Relaxed point defects in LiO (P63/mmc)

Each is one defect in a periodic cell, named by the atoms that it adds and removes. Nearby atoms may have rearranged, and its site needn't be the most stable one. Unless it was free, the lattice is the bulk crystal's, which may come from another functional.

One interstitial H atom (HLi48O48, charge +1), loosely relaxed in r2SCAN:
97
Lattice="6.2236 0 -7.5954 -3.1118 5.3898 -7.5954 3.1118 5.3898 7.5954" pbc="T T T"
Li 3.129 5.296 -11.465
Li 0.01 5.387 -11.399
O 1.585 4.529 -10.267
O 4.644 4.492 -10.262
O 3.229 7.404 -10.265
Li 3.105 3.568 -9.493
Li 4.714 6.248 -9.472
Li 1.523 6.281 -9.448
O 3.108 7.251 -8.759
O 1.565 4.501 -8.729
O 4.647 4.484 -8.722
Li 1.545 2.697 -7.586
Li 4.665 2.682 -7.585
Li 3.124 5.317 -7.557
Li -3.07 5.391 -7.585
Li -0.005 5.354 -7.605
Li 4.718 8.082 -7.558
O 4.669 0.894 -6.454
O 0.012 3.587 -6.471
O 3.13 3.585 -6.452
O -1.545 6.277 -6.477
O 1.584 6.277 -6.503
O 4.681 6.28 -6.478
O 3.113 8.984 -6.489
O 6.231 8.978 -6.475
O 6.231 3.579 -6.44
Li 0.043 7.137 -5.772
Li 3.119 1.81 -5.662
Li 6.225 1.781 -5.686
Li -1.535 4.465 -5.71
Li 1.567 4.482 -5.696
Li 4.689 4.486 -5.7
Li 3.132 7.179 -5.71
Li 6.244 7.171 -5.693
Li 4.672 9.87 -5.708
O 1.577 6.282 -4.963
O 4.679 0.884 -4.915
O 0.015 3.584 -4.932
O 3.128 3.597 -4.916
O 6.26 3.567 -4.901
O -1.528 6.265 -4.943
O 4.686 6.276 -4.939
O 3.128 8.975 -4.95
O 6.232 8.967 -4.939
Li -1.257 7.97 -4.016
Li 1.545 2.691 -3.796
Li 4.616 2.74 -3.809
Li 0.026 5.346 -3.801
Li 3.112 5.39 -3.799
Li 6.199 5.362 -3.794
Li 1.608 8.071 -3.814
Li 4.674 8.067 -3.814
O -0.031 1.742 -2.658
O 3.136 1.798 -2.657
H 6.867 2.921 -2.749
O 7.616 4.222 -2.652
O 1.527 4.472 -2.663
O 6.231 7.145 -2.655
O 0.025 7.15 -2.691
O 3.113 7.199 -2.675
O 1.536 9.878 -2.678
O 4.617 4.496 -2.606
Li 1.556 0.896 -1.903
Li -0.029 3.565 -1.899
Li 3.054 3.591 -1.883
Li 1.564 6.275 -1.911
Li 4.641 6.312 -1.887
Li 7.764 6.253 -1.871
Li 0.016 8.957 -1.904
Li 3.116 8.996 -1.912
Li 6.054 3.781 -1.529
O -0.01 7.182 -1.154
O -0.02 1.769 -1.121
O 3.106 1.794 -1.119
O 7.761 4.448 -1.141
O 1.505 4.484 -1.126
O 4.528 4.552 -1.067
O 3.092 7.212 -1.138
O 6.219 7.172 -1.118
O 1.549 9.879 -1.14
Li 1.525 2.692 -0.002
Li 0.01 5.378 0.002
Li 3.064 5.413 -0.001
Li 1.566 8.078 -0.016
Li 4.572 2.701 0.063
Li 6.198 5.504 0.11
O 3.106 3.577 1.121
O 1.561 6.278 1.138
O 4.671 6.297 1.148
Li 1.564 4.49 1.899
Li 4.683 4.496 1.888
Li 3.115 7.188 1.896
O 3.163 3.581 2.647
O 1.573 6.269 2.679
O 4.684 6.292 2.682
Li 3.17 5.404 3.738
Li 1.56 8.052 3.796

One interstitial H atom (HLi48O48, charge -1), relaxed in r2SCAN:
97
Lattice="6.2236 0 -7.5954 -3.1118 5.3898 -7.5954 3.1118 5.3898 7.5954" pbc="T T T"
Li 3.131 5.481 -11.455
Li 0.026 5.399 -11.38
O 3.12 7.192 -10.661
O 4.694 4.501 -10.277
O 1.543 4.501 -10.236
Li 3.12 3.648 -9.488
Li 1.624 6.326 -9.483
Li 4.618 6.327 -9.485
H 3.121 7.191 -9.51
O 1.546 4.5 -8.7
O 4.698 4.499 -8.741
O 3.122 7.191 -8.329
Li 1.566 2.722 -7.593
Li 4.685 2.71 -7.62
Li 0.019 5.406 -7.597
Li 6.217 5.398 -7.598
Li 3.109 5.486 -7.523
Li 4.604 8.035 -7.525
Li 1.65 8.054 -7.523
O 4.657 0.895 -6.563
O 6.234 3.619 -6.564
O -1.532 6.282 -6.564
O 0.01 3.593 -6.46
O 3.117 3.605 -6.46
O 6.228 8.981 -6.459
O 1.543 6.279 -6.351
O 4.701 6.283 -6.352
O 3.118 9.014 -6.353
Li 3.116 1.801 -5.723
Li 6.232 1.802 -5.679
Li -1.545 4.494 -5.722
Li 1.562 4.494 -5.66
Li 4.673 4.494 -5.692
Li 0.009 7.196 -5.692
Li 3.121 7.192 -5.701
Li 6.236 7.191 -5.66
Li 4.68 9.884 -5.692
O 4.652 0.892 -5.031
O 6.235 3.625 -5.032
O -1.526 6.278 -5.032
O 0.007 3.592 -4.923
O 3.124 3.591 -4.922
O 6.237 8.995 -4.922
O 1.549 6.282 -4.819
O 4.695 6.284 -4.819
O 3.118 9.008 -4.82
Li 4.744 2.648 -3.86
Li 7.708 2.668 -3.86
Li -1.548 2.722 -3.79
Li 1.584 2.69 -3.789
Li -0.003 5.408 -3.785
Li 3.133 5.396 -3.764
Li 6.227 5.379 -3.785
Li 1.56 8.078 -3.763
Li 4.669 8.101 -3.763
O 0.009 1.802 -2.701
O 3.116 1.785 -2.682
O 1.59 4.485 -2.661
O 7.776 4.511 -2.683
O 6.231 7.221 -2.661
O 1.541 9.871 -2.661
O 4.69 4.513 -2.641
O 0.016 7.172 -2.641
O 3.121 7.192 -2.621
Li 1.562 0.889 -1.904
Li 6.233 3.53 -1.891
Li 0.023 3.603 -1.904
Li 3.164 3.574 -1.892
Li 1.568 6.279 -1.884
Li 4.689 6.303 -1.884
Li 7.777 6.303 -1.905
Li -0.035 8.963 -1.893
Li 3.106 8.993 -1.884
O 0.009 1.801 -1.167
O 3.114 1.781 -1.146
O 1.588 4.48 -1.127
O 4.69 4.51 -1.105
O 7.775 4.514 -1.146
O 0.015 7.173 -1.104
O 3.121 7.191 -1.087
O 6.235 7.22 -1.126
O 1.538 9.873 -1.126
Li 1.569 2.688 -0.025
Li 3.14 5.384 0.003
Li 6.238 5.38 -0.002
Li 1.545 8.079 0.003
O 3.128 3.599 1.136
O 1.569 6.298 1.136
O 4.67 6.295 1.135
Li 1.566 4.501 1.872
Li 4.675 4.501 1.935
Li 3.12 7.192 1.904
O 3.113 3.599 2.673
O 1.571 6.295 2.673
O 4.671 6.298 2.672
Li 3.102 5.384 3.806
Li 3.107 5.397 7.573
